Relaxed structures: P-3m1 HfS2(0001) on Fm-3m Rb2Se(111)

7 cells of HfS2(0001) on 3 of Rb2Se(111), with [5-4-10] along [1-21]; the film is strained by +1.9% and +1.9% in the plane and −1.1% along its normal. The learned potential PET-MAD placed the film on the substrate, for up to three pairs of terminations. DFT then relaxed up to 6 Å on each side of the interface, with the rest of the substrate held and the rest of the film rigid, and the same atoms of each slab alone.

The interface (28 Hf, 24 Rb, 56 S and 12 Se atoms), relaxed in r2SCAN+rVV10:
120
Lattice="0 9.789 0 -8.4775 -4.8945 0 0 0 53.76" pbc="T T F"
Rb -2.828 -1.625 7.109
Rb -5.654 3.27 7.109
Rb -0.003 3.27 7.109
Se -5.654 0.01 8.281
Se -0.003 0.01 8.281
Se -2.828 4.905 8.281
Rb -5.651 -3.257 9.488
Rb -2.825 1.638 9.488
Rb 0.001 6.532 9.488
Rb -5.652 0 11.784
Rb 0 0 11.784
Rb -2.826 4.894 11.784
Se -5.652 -3.263 12.937
Se -2.826 1.631 12.937
Se 0 6.526 12.937
Rb -2.826 -1.631 14.091
Rb -5.652 3.263 14.091
Rb 0 3.263 14.091
Rb -5.652 -3.263 16.398
Rb -2.826 1.631 16.398
Rb 0 6.526 16.398
Se -2.826 -1.631 17.552
Se -5.652 3.263 17.552
Se 0 3.263 17.552
Rb -5.652 0 18.705
Rb 0 0 18.705
Rb -2.826 4.894 18.705
Rb -8.443 -1.588 21.045
Rb -2.813 8.15 21.031
Rb -5.644 3.299 21.091
Se -8.454 -4.878 22.116
Se -5.65 0.025 22.121
Se -2.808 4.927 22.131
Rb -2.794 1.609 23.247
Rb -5.643 -3.191 23.512
Rb -0.03 6.578 23.53
S -7.896 -2.203 26.382
S -4.274 -1.495 26.389
S -6.677 1.294 26.398
S -3.062 2.005 26.438
S -5.471 4.791 26.405
S -1.851 5.484 26.388
S -0.63 8.992 26.376
Hf -5.878 -2.895 27.833
Hf -8.305 -0.1 27.811
Hf -4.672 0.589 27.842
Hf -1.025 1.29 27.823
Hf -7.095 3.393 27.822
Hf -3.454 4.11 27.849
Hf -2.236 7.594 27.801
S -7.488 -4.292 29.224
S -6.287 -0.798 29.228
S -2.641 -0.104 29.218
S -5.073 2.704 29.226
S -1.422 3.397 29.222
S -3.851 6.21 29.227
S -0.226 6.896 29.214
S -7.898 -2.171 32.244
S -4.265 -1.471 32.244
S -6.687 1.325 32.244
S -3.053 2.025 32.244
S -5.476 4.822 32.244
S -1.842 5.521 32.244
S -0.631 9.017 32.244
Hf -5.879 -2.869 33.647
Hf -8.302 -0.072 33.647
Hf -4.668 0.627 33.647
Hf -1.035 1.326 33.647
Hf -7.09 3.424 33.647
Hf -3.457 4.123 33.647
Hf -2.246 7.619 33.647
S -7.494 -4.268 35.051
S -6.283 -0.772 35.051
S -2.649 -0.073 35.051
S -5.072 2.724 35.051
S -1.438 3.423 35.051
S -3.861 6.22 35.051
S -0.227 6.92 35.051
S -7.898 -2.171 38.062
S -4.265 -1.471 38.062
S -6.687 1.325 38.062
S -3.053 2.025 38.062
S -5.476 4.822 38.062
S -1.842 5.521 38.062
S -0.631 9.017 38.062
Hf -5.879 -2.869 39.465
Hf -8.302 -0.072 39.465
Hf -4.668 0.627 39.465
Hf -1.035 1.326 39.465
Hf -7.09 3.424 39.465
Hf -3.457 4.123 39.465
Hf -2.246 7.619 39.465
S -7.494 -4.268 40.868
S -6.283 -0.772 40.868
S -2.649 -0.073 40.868
S -5.072 2.724 40.868
S -1.438 3.423 40.868
S -3.861 6.22 40.868
S -0.227 6.92 40.868
S -7.891 -2.168 43.878
S -4.258 -1.469 43.878
S -6.68 1.328 43.878
S -3.047 2.027 43.878
S -5.469 4.824 43.878
S -1.836 5.523 43.878
S -0.625 9.019 43.878
Hf -5.867 -2.868 45.279
Hf -8.289 -0.071 45.279
Hf -4.655 0.628 45.279
Hf -1.022 1.327 45.279
Hf -7.078 3.425 45.279
Hf -3.444 4.124 45.279
Hf -2.233 7.62 45.279
S -7.488 -4.268 46.681
S -6.277 -0.771 46.681
S -2.644 -0.072 46.681
S -5.066 2.725 46.681
S -1.433 3.424 46.681
S -3.855 6.221 46.681
S -0.221 6.92 46.681

The strained slab of P-3m1 HfS2(0001) alone (28 Hf and 56 S atoms), relaxed in r2SCAN+rVV10:
84
Lattice="0 9.789 0 -8.4775 -4.8945 0 0 0 33.6" pbc="T T F"
S -7.912 -2.163 6.69
S -4.279 -1.464 6.69
S -6.701 1.333 6.69
S -3.068 2.033 6.69
S -5.49 4.829 6.69
S -1.857 5.529 6.69
S -0.645 9.025 6.69
Hf -5.894 -2.862 8.092
Hf -8.316 -0.065 8.092
Hf -4.683 0.634 8.092
Hf -1.049 1.334 8.092
Hf -7.105 3.431 8.092
Hf -3.472 4.13 8.092
Hf -2.26 7.626 8.092
S -7.508 -4.258 9.491
S -6.297 -0.762 9.491
S -2.664 -0.063 9.491
S -5.086 2.734 9.491
S -1.453 3.433 9.491
S -3.875 6.23 9.491
S -0.242 6.93 9.491
S -7.912 -2.158 12.473
S -4.279 -1.459 12.473
S -6.701 1.338 12.473
S -3.068 2.038 12.473
S -5.49 4.834 12.473
S -1.857 5.534 12.473
S -0.646 9.03 12.473
Hf -5.894 -2.856 13.876
Hf -8.316 -0.06 13.876
Hf -4.683 0.64 13.876
Hf -1.05 1.339 13.876
Hf -7.105 3.437 13.876
Hf -3.472 4.136 13.876
Hf -2.261 7.632 13.876
S -7.508 -4.255 15.28
S -6.297 -0.759 15.28
S -2.664 -0.06 15.28
S -5.086 2.737 15.28
S -1.453 3.436 15.28
S -3.875 6.233 15.28
S -0.242 6.932 15.28
S -7.912 -2.158 18.29
S -4.279 -1.459 18.29
S -6.701 1.338 18.29
S -3.068 2.038 18.29
S -5.49 4.834 18.29
S -1.857 5.534 18.29
S -0.646 9.03 18.29
Hf -5.894 -2.856 19.694
Hf -8.316 -0.06 19.694
Hf -4.683 0.64 19.694
Hf -1.05 1.339 19.694
Hf -7.105 3.437 19.694
Hf -3.472 4.136 19.694
Hf -2.261 7.632 19.694
S -7.508 -4.255 21.097
S -6.297 -0.759 21.097
S -2.664 -0.06 21.097
S -5.086 2.737 21.097
S -1.453 3.436 21.097
S -3.875 6.233 21.097
S -0.242 6.932 21.097
S -7.906 -2.155 24.107
S -4.272 -1.456 24.107
S -6.695 1.341 24.107
S -3.061 2.04 24.107
S -5.484 4.837 24.107
S -1.85 5.536 24.107
S -0.639 9.032 24.107
Hf -5.881 -2.855 25.508
Hf -8.303 -0.058 25.508
Hf -4.67 0.641 25.508
Hf -1.037 1.34 25.508
Hf -7.092 3.438 25.508
Hf -3.459 4.137 25.508
Hf -2.248 7.633 25.508
S -7.502 -4.255 26.91
S -6.291 -0.759 26.91
S -2.658 -0.059 26.91
S -5.08 2.738 26.91
S -1.447 3.437 26.91
S -3.869 6.234 26.91
S -0.236 6.933 26.91
